Relaxed structures: Os3Hf on amorphous Al2O3

The learned potential PET-MAD made the oxide and the electrode by melting and quenching. DFT then relaxed the atoms toward forces of 0.1 eV/Å.

A periodic stack of oxide and electrode (Al58Hf19O87Os56), relaxed in r2SCAN:
220
Lattice="10.5 0 0 0 10.5 0 0 0 28.2335" pbc="T T T"
Al 3.036 9.018 0.13
O 4.254 10.192 0.107
O 8.864 2.305 0.213
Al 1.554 3.005 0.232
O 0.737 6.632 0.179
O 8.743 8.243 0.343
O 6.301 6.553 0.408
O 3.298 2.517 0.461
O 8.973 5.721 0.484
Al 8.257 10.014 0.451
Al 4.588 1.278 0.571
O 0.252 3.972 0.977
Al 4.977 5.576 1.106
Al 7.372 7.618 1.25
O 1.02 1.322 1.261
O 3.32 6.047 1.361
O 6.803 9.236 1.474
Al 10.404 5.592 1.639
O 2.569 8.522 1.743
O 5.76 1.34 1.887
O 8.441 0.456 1.982
Al 8.932 2.164 1.995
O 7.666 3.363 2.433
O 5.697 5.018 2.572
Al 6.761 0.032 2.697
O 0.93 6.434 2.822
Al 2.643 6.791 2.883
O 7.41 6.955 2.881
O 2.978 0.655 3.087
Al 1.096 1.273 3.06
Al 6.225 2.57 3.098
Al 7.545 5.067 3.123
O 9.338 5.278 3.225
Al 2.379 9.506 3.153
O 10.135 2.303 3.278
O 4.646 3.048 3.666
O 0.76 10.088 3.662
O 5.847 9.478 3.92
O 3.132 5.449 3.996
Al 6.431 7.787 4.047
O 7.039 1.298 4.092
O 2.754 8.138 4.193
Al 3.451 1.903 4.267
Al 4.868 4.848 4.263
Al 10.456 6.173 4.295
O 1.732 2.334 4.493
O 6.904 4.597 4.745
O 5.244 6.641 4.713
Al 0.098 3.128 4.82
O 10.195 7.681 5.061
O 0.743 4.791 5.211
Al 0.126 9.355 5.171
O 4.394 1.155 5.561
Al 5.362 10.177 5.562
Al 7.853 1.315 5.712
O 9.025 2.784 5.661
Al 2.543 5.035 5.652
O 7.122 7.948 5.657
O 9.186 10.262 5.716
O 4.08 4.086 5.874
Al 2.817 8.194 5.97
Al 7.723 3.963 6.188
Al 5.558 7.282 6.328
O 4.502 8.757 6.29
O 1.547 9.392 6.331
Al 8.036 9.165 6.529
O 6.835 10.482 6.478
O 6.625 2.623 6.587
O 2.796 6.548 6.648
Al 4.792 2.619 6.725
O 8.399 4.957 7.482
O 6.082 6.383 7.656
O 8.32 8.223 7.968
Hf 1.751 10.368 8.222
Al 7.769 6.481 8.315
Os 3.113 2.227 8.628
Hf 2.967 6.279 8.819
Os 0.285 1.947 9.079
Hf 9.018 4.007 9.343
Os 1.387 4.17 9.415
Os 5.564 5.359 9.518
Hf 5.745 2.561 9.559
Hf 8.359 8.96 9.932
Os 8.5 1.216 10.087
Os 2.654 8.762 10.219
Os 3.976 0.324 10.273
Os 0.234 10.176 10.467
Hf 5.285 7.791 10.606
Hf 0.342 6.411 10.661
Os 3.693 4.228 10.76
Os 7.843 6.312 10.815
Os 2.213 2.196 10.91
Os 6.35 0.078 11.116
Os 10.237 2.19 11.703
Os 6.163 4.56 11.853
Os 3.19 6.611 11.929
Os 7.286 2.363 12.035
Os 1.324 4.408 12.088
Os 4.715 2.002 12.168
Os 8.862 4.385 12.181
Os 9.333 7.826 12.423
Os 1.318 8.459 12.433
Os 1.592 0.413 12.579
Os 6.874 8.551 12.624
Hf 9.178 10.402 12.835
Hf 4.033 9.361 13.04
Os 3.795 4.401 13.302
Os 5.188 6.649 13.633
Os 6.349 0.471 13.748
Os 10.323 4.134 14.122
Hf 8.057 6.237 14.181
Os 3.463 1.523 14.263
Os 8.504 2.067 14.269
Hf 1.907 6.423 14.25
Os 0.506 1.587 14.471
Hf 6.073 3.714 14.642
Os 10.322 8.133 14.766
Os 1.945 9.55 14.859
Os 2.11 3.577 14.995
Os 6.304 8.63 15.089
Os 3.964 7.923 15.621
Os 3.912 5.349 15.832
Os 10.326 5.813 15.957
Os 4.66 0.042 16.091
Os 6.983 1.52 16.132
Hf 9.658 10.346 16.25
Os 6.344 6.002 16.277
Os 4.441 2.652 16.549
Os 8.301 7.789 16.636
Hf 2.009 1.298 16.705
Hf 9.682 3.152 16.721
Os 2.094 8.99 17.286
Os 2.086 4.16 17.442
Os 7.044 9.806 17.361
Os 6.826 3.54 17.606
Os 2.708 6.602 17.572
Os 8.39 5.423 17.704
Os 0.054 7.79 17.863
Hf 4.869 8.478 18.075
Os 8.554 1.416 18.393
Hf 4.679 4.787 18.515
Os 0.466 0.07 18.59
Os 0.308 5.458 18.562
Hf 5.668 1.274 18.785
Os 3.162 0.097 18.853
Os 0.487 2.567 19.033
Os 3.047 2.487 19.085
Hf 8.778 9.219 19.378
Os 8.791 3.753 19.471
O 1.714 6.195 20.527
O 4.733 5.245 20.574
O 5.753 1.23 20.887
O 9.519 7.638 20.909
Al 4.022 1.632 21.181
O 7.755 4.498 21.151
Al 3.194 5.772 21.348
O 7.694 9.461 21.364
Al 6.246 5.271 21.548
Al 0.453 6.832 21.538
O 6.609 7.063 21.535
Al 9.286 4.037 21.941
Al 6.604 0.192 22.007
Al 8.179 7.859 21.977
O 3.826 7.198 22.339
O 10.384 5.332 22.472
Al 5.371 7.979 22.474
O 5.131 9.719 22.65
O 2.582 5.126 22.917
O 3.832 1.592 22.979
O 1.133 7.678 22.966
O 5.819 4.794 23.147
O 7.234 1.069 23.29
O 9.176 3.26 23.469
O 8.819 7.546 23.601
Al 1.04 4.818 23.733
Al 2.659 6.841 23.749
Al 4.063 10.422 23.929
O 6.171 7.59 24
Al 8.224 2.058 24.215
Al 2.817 2.317 24.275
O 1.306 3.189 24.412
Al 5.645 5.903 24.396
Al 10.461 7.495 24.442
O 2.515 0.639 24.758
O 3.239 8.767 24.792
O 1.204 6.209 24.866
O 4.025 6.297 24.987
Al 7.724 7.554 25.064
O 0.277 9.206 25.102
O 9.561 1.281 25.196
O 5.214 0.325 25.267
O 3.975 2.981 25.478
O 7.851 9.35 25.472
Al 1.888 9.725 25.529
Al 5.451 2.017 25.607
O 7.138 2.407 25.607
Al 0.098 2.69 25.664
O 6.867 5.985 25.701
Al 9.398 10.122 25.788
O 9.329 7.2 25.995
Al 4.2 7.739 25.961
Al 6.349 9.873 26.293
O 9.86 4.039 26.383
O 5.659 8.348 26.567
O 1.054 2.001 27.024
Al 3.872 3.504 27.259
Al 6.545 5.412 27.291
O 1.812 9.821 27.312
O 5.388 2.215 27.427
Al 7.305 2.238 27.447
O 3.152 7.524 27.361
O 7.152 0.385 27.523
O 2.323 4.414 27.477
O 9.696 10.308 27.544
O 7.402 4.006 27.696
O 4.884 4.868 27.691
Al 9.686 7.035 27.681
Al 0.705 0.549 27.963
Al 9.204 4.045 27.97
Al 2.347 6.082 28.03

A periodic stack of oxide and electrode (Al58Hf19O87Os56), relaxed in r2SCAN:
220
Lattice="10.5 0 0 0 10.5 0 0 0 27.6664" pbc="T T T"
O 9.915 1.146 0.068
O 2.417 1.917 0.433
O 7.089 2.642 0.369
O 6.829 7.73 0.522
O 2.193 10.015 0.523
Al 2.166 8.16 0.696
Al 8.26 1.4 0.9
O 4.089 8.173 0.903
Al 0.364 10.199 0.939
O 0.247 3.396 1.243
O 5.09 3.871 1.165
Al 6.906 4.356 1.199
Al 1.4 4.872 1.345
O 2.201 6.583 1.532
O 0.562 8.523 1.676
Al 2.609 0.838 1.87
O 10.362 5.63 2.043
O 6.625 5.83 2.32
Al 7.158 7.49 2.289
O 0.9 0.666 2.453
O 8.671 0.941 2.492
O 7.948 3.871 2.528
Al 9.674 4.05 2.469
Al 4.115 3.635 2.641
Al 4.421 8.54 2.614
O 2.608 4.527 2.691
Al 10.477 7.246 2.73
O 3.658 1.962 2.936
O 6.136 8.753 3.043
O 3.592 10.034 2.963
O 8.745 7.616 3.095
Al 2.608 6.222 3.204
Al 10.067 1.291 3.451
O 4.056 7.089 3.656
O 10.075 3.045 3.87
Al 7.004 4.848 3.927
O 5.151 4.217 3.992
O 1.212 6.895 4.023
Al 4.078 0.778 4.179
O 5.861 0.748 4.608
O 8.902 5.42 4.606
Al 6.359 9.536 4.696
O 6.701 6.502 4.849
Al 8.426 7.145 4.892
O 9.91 0.548 5.066
O 7.444 3.454 5.145
Al 9.208 3.825 5.238
Al 5.037 6.971 5.208
O 7.88 8.97 5.288
O 2.627 3.64 5.373
O 4.994 8.723 5.529
Al 4.246 4.111 5.56
O 3.305 0.54 5.72
Al 6.512 2.07 5.733
O 9.951 7.793 5.702
Al 9.504 9.479 5.787
Al 1.095 7.067 5.855
O 4.41 5.733 6.303
O 2.218 8.331 6.29
O 4.972 2.701 6.367
O 10.184 3.016 6.501
Al 1.405 3.807 6.614
O 1.056 5.503 6.567
Al 3.587 9.386 6.599
O 7.776 1.31 6.691
Al 9.545 1.374 6.726
Al 3.676 1.638 7.211
O 9.985 10.217 7.377
O 2.204 2.631 7.758
Os 6.678 0.67 8.394
Hf 4.05 6.018 8.484
Hf 1.334 10.05 8.713
Os 4.281 10.345 8.834
Hf 8.501 9.365 8.932
Os 5.728 8.258 9.017
Os 9.588 6.247 9.688
Os 3.084 8.14 9.692
Hf 2.011 2.798 9.878
Os 1.667 5.95 10.007
Hf 8.062 1.773 10.35
Os 5.102 1.884 10.382
Hf 7.188 4.713 10.369
Os 0.495 8.233 10.382
Os 9.98 3.859 10.472
Os 4.286 4.315 10.596
Os 7.698 7.452 10.684
Os 3.017 0.31 10.939
Os 0.341 0.771 10.881
Os 5.266 6.728 11.006
Hf 5.801 9.677 11.243
Os 8.613 9.819 11.414
Os 2.128 4.891 12.101
Hf 9.931 5.968 12.22
Os 6.026 3.408 12.341
Hf 2.821 7.953 12.329
Os 3.423 2.481 12.481
Os 6.9 1.104 12.735
Os 0.676 2.853 12.683
Os 8.537 3.405 12.789
Os 0.133 8.793 12.822
Os 7.004 5.862 12.859
Os 1.647 0.5 13.092
Os 9.456 0.914 13.187
Os 4.428 5.13 13.2
Os 5.338 7.88 13.446
Os 8.215 8.089 13.409
Os 4.197 10.392 13.375
Os 1.395 6.389 14.226
Os 6.812 9.86 14.543
Os 2.371 3.95 14.569
Hf 5.137 2.124 14.791
Os 1.823 9.025 14.78
Os 6.83 4.245 14.872
Hf 9.527 4.71 14.989
Os 8.094 1.944 15.139
Os 3.814 6.897 15.06
Os 9.731 10.052 15.204
Os 2.768 1.171 15.347
Hf 0.333 2.111 15.396
Os 9.907 7.487 15.368
Hf 6.976 6.939 15.588
Hf 4.417 9.388 15.927
Os 4.75 4.874 16.109
Os 1.896 7.3 16.73
Os 1.22 4.799 16.797
Os 3.327 3.172 16.943
Os 7.843 9.255 16.855
Os 6.453 0.91 16.981
Os 1.438 10.154 17.136
Os 8.122 3.219 17.43
Os 9.059 5.934 17.356
Os 4.69 7.085 17.645
Os 6.584 5.303 17.719
Os 10.143 8.538 17.729
Hf 9.301 0.804 17.8
Os 1.274 2.092 17.836
Os 3.88 0.791 17.855
Os 5.439 9.362 18.284
Hf 5.513 2.938 18.566
Os 10.218 3.811 18.629
Os 0.67 6.399 18.805
Hf 7.493 7.615 18.82
Hf 3.209 5.428 18.97
Hf 2.524 8.619 18.989
Al 3.311 0.645 20.263
O 5.173 2.475 20.636
O 7.615 0.915 20.745
O 2.178 9.782 20.747
O 10.202 3.425 20.808
O 4.336 4.901 20.842
O 7.807 8.441 20.757
Al 8.957 2.171 21.042
O 10.035 0.721 21.062
O 2.506 2.07 21.153
Al 8.656 9.949 21.292
Al 5.995 1.141 21.416
O 4.688 10.426 21.414
Al 3.82 3.27 21.503
Al 1.165 3.154 21.731
Al 0.757 10.122 21.679
O 5.508 7.43 21.815
Al 7.321 7.252 21.91
Al 5.321 5.695 22.027
O 10.068 8.886 22.047
O 7.125 5.444 22.098
O 2.287 4.432 22.156
Al 4.668 8.914 22.315
O 8.429 2.731 22.741
O 8.245 10.251 23.028
O 6.189 1.609 23.077
Al 8.123 4.428 23.223
O 4.126 3.122 23.304
O 1.153 0.105 23.395
O 3.267 8.768 23.411
O 0.716 2.84 23.479
O 7.945 7.621 23.474
Al 3.217 4.602 23.626
O 4.724 5.577 23.748
Al 9.257 8.852 23.673
O 5.645 9.219 23.785
Al 7.805 1.264 23.879
O 9.57 5.056 24.049
Al 1.784 9.182 24.248
Al 0.524 1.388 24.452
Al 5.179 2.152 24.464
Al 0.496 4.22 24.575
O 0.286 8.306 24.554
Al 6.87 8.376 24.708
O 7.274 4.548 24.808
Al 4.231 9.666 24.833
O 2.064 5.075 24.862
O 9.369 1.034 24.964
O 4.065 0.917 25.055
O 6.691 1.308 25.371
Al 5.629 5.248 25.351
O 8.306 9.128 25.394
O 6.506 6.936 25.748
O 2.649 9.596 25.719
O 1.458 1.664 25.897
O 5.08 3.533 25.856
Al 8.789 4.8 25.863
O 10.213 3.726 26.116
Al 0.082 7.814 26.237
O 5.387 9.18 26.235
O 9.344 6.567 26.372
Al 9.057 10.468 26.418
Al 2.588 5.75 26.481
O 4.324 6.197 26.502
Al 6.131 0.266 26.687
Al 2.879 0.759 26.674
O 1.671 7.265 26.802
Al 7.755 6.827 27.035
O 10.244 9.305 27.084
Al 5.181 7.674 27.24
Al 0.875 2.711 27.364
O 1.963 4.447 27.413
O 7.628 5.102 27.378
O 4.782 1.082 27.492
Al 5.352 2.754 27.469
O 7.632 0.058 27.557

A periodic stack of oxide and electrode (Al58Hf19O87Os56), relaxed in r2SCAN:
220
Lattice="10.5 0 0 0 10.5 0 0 0 28.1603" pbc="T T T"
O 0.305 10.293 0.084
O 6.264 10.438 0.29
O 8.445 1.68 0.412
O 5.926 7.283 0.472
Al 6.944 5.828 0.739
Al 6.872 8.786 0.655
Al 9.756 7.085 0.833
Al 9.939 0.957 0.948
Al 4.145 6.256 1.189
Al 2.538 1.389 1.399
Al 2.238 8.636 1.471
O 5.564 5.05 1.569
O 8.38 6.306 1.743
O 0.781 7.514 1.749
Al 7.333 0.813 1.756
O 0.788 1.709 1.908
O 3.356 2.779 1.891
O 2.759 5.457 2.084
O 3.678 7.793 2.207
O 2.547 10.265 2.224
O 6.441 2.18 2.347
O 7.118 9.466 2.278
O 9.086 0.568 2.489
Al 5.954 3.757 2.827
Al 3.033 3.953 3.046
Al 1.397 6.181 3.045
Al 10.394 1.199 3.436
O 10.24 5.482 3.427
Al 8.508 5.937 3.508
O 7.328 4.549 3.744
O 4.564 4.221 3.934
Al 2.551 0.158 3.979
Al 7.117 9.002 3.961
O 8.331 7.641 4.137
Al 3.866 7.879 4.061
O 1.844 4.571 4.171
O 1.95 7.39 4.261
O 5.7 7.939 4.317
O 2.941 1.785 4.374
O 0.798 10.492 4.448
O 10.066 2.547 4.463
Al 0.212 4.215 4.634
O 3.609 9.533 4.786
O 7.304 10.432 4.95
Al 4.407 4.997 5.525
O 5.697 2.427 5.587
Al 7.393 4.324 5.563
O 8.787 5.521 5.564
O 3.946 6.714 5.568
Al 3.975 2.239 5.68
Al 8.769 7.295 5.82
Al 6.974 1.294 5.997
Al 5.724 7.283 6.025
Al 1.604 7.408 6.014
O 6.049 5.414 6.08
O 10.319 8.1 6.101
Al 0.425 9.814 6.093
O 8.108 2.773 6.223
Al 9.831 2.357 6.327
O 0.395 3.768 6.366
O 3.41 3.836 6.444
Al 3.667 9.72 6.642
O 7.366 7.876 6.69
O 1.977 9.08 6.689
O 10.143 0.69 6.854
O 3.69 0.981 6.925
O 5.102 8.743 6.965
O 1.436 6.049 7.123
Al 1.827 4.236 7.305
O 6.928 0.474 7.587
Al 6.686 9.196 7.808
Hf 3.521 1.729 8.901
Os 10.226 1.141 9.01
Hf 0.307 6.414 8.965
Os 3.905 7.858 9.293
Os 1.189 3.027 9.45
Os 6.947 1.02 9.654
Os 4.614 10.07 9.942
Os 5.963 6.634 10.017
Hf 1.613 10.023 10.028
Hf 8.91 3.258 10.114
Hf 3.52 4.961 10.152
Os 7.224 8.825 10.211
Os 9.819 8.643 10.396
Os 8.497 6.396 10.671
Os 2.004 7.238 10.651
Os 6.503 4.367 10.757
Os 5.154 2.25 10.955
Os 8.877 0.518 11.108
Os 0.498 4.899 11.111
Hf 2.282 2.666 11.881
Hf 4.616 8.08 11.889
Os 3.316 0.187 12.031
Os 6.197 0.015 12.067
Os 8.695 4.678 12.543
Os 10.498 7.186 12.508
Os 4.517 4.452 12.569
Os 0.516 9.951 12.568
Os 10.13 2.274 12.685
Os 2.415 5.75 12.75
Os 6.535 6.137 12.701
Hf 8.297 8.736 12.761
Hf 7.324 2.365 12.943
Os 2.377 8.262 13.411
Os 4.631 1.959 13.58
Os 0.46 4.594 13.848
Os 6.191 8.241 14.225
Os 4.289 9.962 14.327
Os 9.366 0.365 14.38
Hf 1.93 0.947 14.385
Os 6.192 4.386 14.549
Os 4.409 6.33 14.616
Os 6.875 0.228 14.664
Hf 8.818 6.359 14.677
Os 0.183 8.603 14.802
Hf 3.101 3.864 15.081
Os 10.378 2.525 15.235
Os 1.913 6.504 15.324
Os 8.224 8.752 15.935
Os 2.54 9.04 15.929
Hf 5.356 1.91 16.16
Hf 7.986 3.802 16.309
Os 6.465 6.766 16.314
Os 0.21 4.802 16.43
Os 0.47 0.138 16.522
Os 5.612 9.331 16.636
Os 4.971 4.677 16.961
Os 3.955 7.206 17.097
Os 3.046 0.827 17.182
Hf 8.018 0.644 17.361
Os 1.126 2.613 17.482
Os 8.92 6.326 17.465
Os 2.461 4.923 17.626
Os 1.059 7.256 17.621
Os 9.742 8.896 18.141
Os 7.322 8.326 18.345
Os 6.652 2.748 18.463
Os 9.221 3.151 18.527
Os 5.117 0.554 18.553
Os 10.301 0.803 18.797
Hf 3.726 3.071 18.93
Hf 6.794 5.533 18.902
Hf 2.287 9.43 18.934
Os 4.93 8.485 19.033
Hf 0.08 5.3 19.347
Os 2.906 6.825 19.37
Al 8.602 9.528 20.59
O 9.646 0.579 20.94
Al 8.315 1.884 20.867
O 6.911 5.719 21.003
O 9.684 5.811 21.145
O 10.343 8.758 21.074
O 7.318 0.263 21.217
O 3.853 3.563 21.224
O 2.437 9.796 21.22
O 3.323 6.316 21.342
O 4.702 1.044 21.457
O 7.016 3.097 21.47
O 5.191 8.566 21.527
O 1.443 1.56 21.617
Al 8.247 4.555 21.647
Al 3.311 8.143 21.552
Al 6.503 7.289 21.741
Al 0.602 10.264 21.665
Al 5.346 2.718 21.79
O 9.411 3.119 21.787
O 8.041 8.159 21.823
Al 3.01 0.857 21.931
Al 9.68 7.418 21.912
Al 5.829 10.221 21.939
Al 2.99 4.834 22.205
Al 0.499 2.799 22.431
O 1.243 4.457 22.626
O 8.54 5.261 23.335
O 2.984 7.941 23.316
O 0.155 7.144 23.393
O 0.709 9.932 23.411
O 5.304 2.626 23.549
O 6.059 6.909 23.459
Al 10.409 5.413 23.615
O 3.048 0.961 23.68
O 5.586 10.267 23.68
O 3.848 5.162 23.783
Al 4.285 6.929 24.049
O 0.453 2.229 24.083
Al 1.259 8.314 24.396
Al 1.478 0.643 24.531
Al 4.611 1.226 24.505
Al 7.265 5.917 24.467
Al 4.866 3.926 24.694
O 6.18 4.849 25.221
Al 5.739 9.351 25.227
O 0.111 4.87 25.264
O 4.604 7.924 25.537
O 2.062 9.632 25.451
O 3.928 2.702 25.558
Al 0.357 3.051 25.707
O 8.405 6.473 25.737
O 1.99 6.944 25.653
O 7.299 8.988 25.755
O 10.345 8.633 25.93
O 4.944 0.245 25.98
O 1.323 1.509 26.17
Al 8.691 8.178 26.299
O 9.26 3.259 26.495
Al 9.221 5.111 26.63
Al 3.24 7.729 26.672
Al 2.735 2.417 26.784
O 1.736 3.873 26.867
Al 1.599 5.65 26.878
Al 1.044 9.556 26.903
O 6.197 2.447 27.182
Al 5.262 1.054 27.525
Al 7.793 2.934 27.509
O 10.451 5.992 27.697
O 3.256 6.262 27.731
O 7.827 4.744 27.824
O 2.416 8.769 27.868
O 3.449 1.32 27.979
O 8.551 8.18 28.13

A periodic stack of oxide and electrode (Al58Hf19O87Os56), relaxed in r2SCAN:
220
Lattice="10.5 0 0 0 10.5 0 0 0 27.8417" pbc="T T T"
O 8.171 0.105 0.117
Al 7.485 6.761 0.06
Al 4.79 4.845 0.272
O 5.8 6.238 0.409
O 5.285 3.103 0.47
O 4.511 0.39 0.822
O 3.078 5.035 0.773
O 3.708 8.205 0.91
Al 2.032 7.262 1.079
O 7.115 8.208 1.124
Al 0.744 1.797 1.158
Al 2.823 9.859 1.153
Al 6.893 2.907 1.326
O 0.508 6.009 1.27
Al 5.347 7.754 1.545
Al 8.527 0.376 1.793
O 2.067 0.823 1.847
O 1.45 3.209 1.829
O 1.387 8.816 1.789
O 6.968 1.245 2.115
O 9.833 1.503 2.252
O 9.214 9.37 2.334
Al 5.379 0.496 2.402
Al 2.056 4.802 2.365
O 6.801 4.063 2.548
O 8.258 6.263 2.451
O 2.572 6.535 2.689
Al 8.137 8.047 2.677
Al 9.989 5.967 2.756
O 5.395 9.295 2.797
Al 2.649 2.205 2.97
O 5.663 6.827 3.089
O 3.309 3.885 3.297
O 4.215 1.367 3.382
Al 0.379 8.99 3.357
Al 6.802 5.437 3.581
O 0.562 4.935 3.679
O 9.936 7.457 3.787
Al 10.352 1.511 3.977
Al 5.706 8.252 4.199
O 1.538 1.903 4.323
Al 2.877 7.124 4.287
O 7.482 8.31 4.375
O 1.816 8.553 4.482
O 10.258 10.296 4.476
Al 3.957 4.342 4.881
O 5.581 4.949 4.949
O 9.189 2.387 4.962
O 6.243 0.966 5.063
Al 4.585 1.366 5.149
O 7.897 5.79 5.117
O 4.191 8.134 5.087
O 2.722 5.614 5.24
Al 8.799 7.326 5.269
Al 1.042 4.948 5.386
Al 7.579 1.811 5.743
O 3.739 2.824 5.74
Al 2.863 9.213 5.8
O 3.312 0.379 5.888
Al 2.152 1.946 6.18
O 0.923 3.44 6.299
Al 9.897 10.148 6.278
Al 6.703 5.032 6.394
O 9.703 8.395 6.37
O 0.232 6.02 6.513
O 7.021 3.244 6.616
O 8.661 0.807 6.73
O 0.706 0.878 6.669
Al 9.978 2.248 6.664
O 2.075 8.55 7.206
Al 0.509 7.588 7.431
O 9.32 3.24 7.889
Hf 0.222 4.692 8.339
Hf 7.479 3.562 8.704
Os 6.687 6.137 8.729
Os 1.084 1.071 8.992
Os 4.629 4.822 9.121
Os 2.396 3.118 9.277
Hf 2.52 9.062 9.288
Os 5.859 8.665 9.488
Os 9.947 9.673 9.531
Os 2.315 5.662 9.661
Os 0.19 7.338 9.837
Os 8.877 5.465 10.115
Os 8.092 7.858 10.127
Os 4.871 2.694 10.225
Os 4.35 7.079 10.318
Os 5.204 0.18 10.594
Os 10.044 1.529 10.871
Os 7.939 10.344 10.856
Os 7.054 2.046 10.98
Os 0.759 4.19 11.246
Hf 2.467 1.614 11.398
Hf 6.233 5.058 11.434
Os 1.939 7.258 11.603
Os 8.804 3.722 11.761
Os 3.508 4.344 11.803
Hf 0.521 9.597 11.93
Os 3.518 9.44 11.968
Hf 6.391 8.583 12.379
Hf 9.569 6.601 12.566
Os 4.279 6.846 12.888
Hf 5.056 1.598 13.242
Os 0.135 1.553 13.258
Os 8.61 10.148 13.329
Os 1.607 5.533 13.393
Os 7.661 2.279 13.529
Os 2.412 0.36 13.925
Os 7.689 5.158 13.931
Os 2.637 3.175 14.012
Os 2.189 8.129 14.02
Os 5.118 4.576 14.052
Hf 10.008 3.873 14.395
Os 4.454 9.242 14.443
Os 8.456 7.988 14.578
Os 6.016 7.019 14.803
Os 0.212 9.93 14.948
Os 3.379 5.932 15.25
Hf 6.793 10.195 15.411
Os 9.018 1.389 15.538
Hf 0.572 7.096 15.708
Hf 6.699 2.987 15.838
Os 4.206 1.065 15.879
Hf 1.267 1.844 16.051
Os 1.373 4.598 16.125
Os 3.876 3.511 16.315
Os 2.515 9.67 16.31
Hf 8.216 5.688 16.413
Os 4.349 7.852 16.624
Os 5.571 5.466 16.985
Os 9.106 8.142 17.137
Os 6.73 8.12 17.422
Os 9.316 3.139 17.507
Os 0.082 10.163 17.491
Os 2.744 6.218 17.873
Os 5.291 10.08 17.874
Os 5.31 2.097 18.031
Os 7.06 3.861 18.281
Os 1.584 3.523 18.363
Hf 7.905 0.898 18.453
Hf 10.405 5.662 18.542
Os 0.96 8.153 18.545
Hf 2.865 1.021 18.626
Os 3.955 4.193 18.815
Os 3.415 8.609 18.8
Os 0.263 1.52 18.953
Hf 5.301 6.894 19.426
O 9.455 5.819 20.381
O 2.898 0.245 20.617
Al 9.907 7.62 20.57
O 0.194 0.396 20.739
O 7.87 1.284 20.864
Al 1.409 9.58 20.923
O 8.586 8.394 21.365
O 5.828 7.253 21.492
Al 9.491 1.294 21.557
O 5.043 2.532 21.647
Al 9.323 4.538 21.595
O 0.871 7.932 21.616
Al 3.638 1.407 21.682
Al 6.79 2.378 21.735
O 10.197 2.934 21.808
O 7.614 3.912 21.915
O 2.696 2.804 22.206
O 0.82 5.307 22.168
Al 7.257 7.991 22.309
O 3.35 5.493 22.443
Al 1.955 6.733 22.403
Al 1.215 3.624 22.452
Al 4.178 3.895 22.553
O 3.426 7.932 22.598
Al 4.71 6.638 22.809
O 1.608 10.052 22.845
O 5.601 4.978 23.074
O 4.112 0.48 23.2
O 9.358 0.482 23.209
O 9.139 5.133 23.252
Al 7.391 5.057 23.42
Al 3.187 9.462 23.357
O 6.665 1.569 23.483
O 7.368 6.84 23.652
O 6.847 9.194 23.671
Al 7.719 0.218 23.912
Al 0.393 0.028 23.977
Al 0.126 5.517 24.069
O 1.034 3.927 24.201
O 1.302 6.88 24.191
Al 5.026 1.611 24.268
O 4.439 3.256 24.284
O 5.034 6.739 24.693
O 1.029 1.36 25.037
Al 5.174 4.853 24.953
Al 6.506 7.779 24.953
O 3.117 8.964 25.066
O 6.98 4.598 25.253
O 0.501 9.447 25.446
Al 0.478 3.009 25.538
Al 1.595 7.991 25.517
O 8.01 0.257 25.641
O 9.25 2.817 25.694
O 9.812 5.525 25.656
O 4.73 0.98 25.941
Al 8.428 4.334 26.294
O 5.713 9.067 26.284
Al 4.125 9.776 26.281
O 4.167 4.694 26.44
O 7.719 7.77 26.4
Al 1.17 0.308 26.455
Al 8.703 1.493 26.839
Al 7.379 9.497 26.838
O 0.921 4.152 26.92
O 1.389 7.127 27.085
Al 2.623 4.063 27.178
O 2.563 10.076 27.22
O 2.746 2.342 27.265
Al 0.048 5.764 27.286
O 0.04 1.216 27.475
Al 4.35 1.77 27.528
O 7.92 2.861 27.724
O 8.681 5.492 27.726
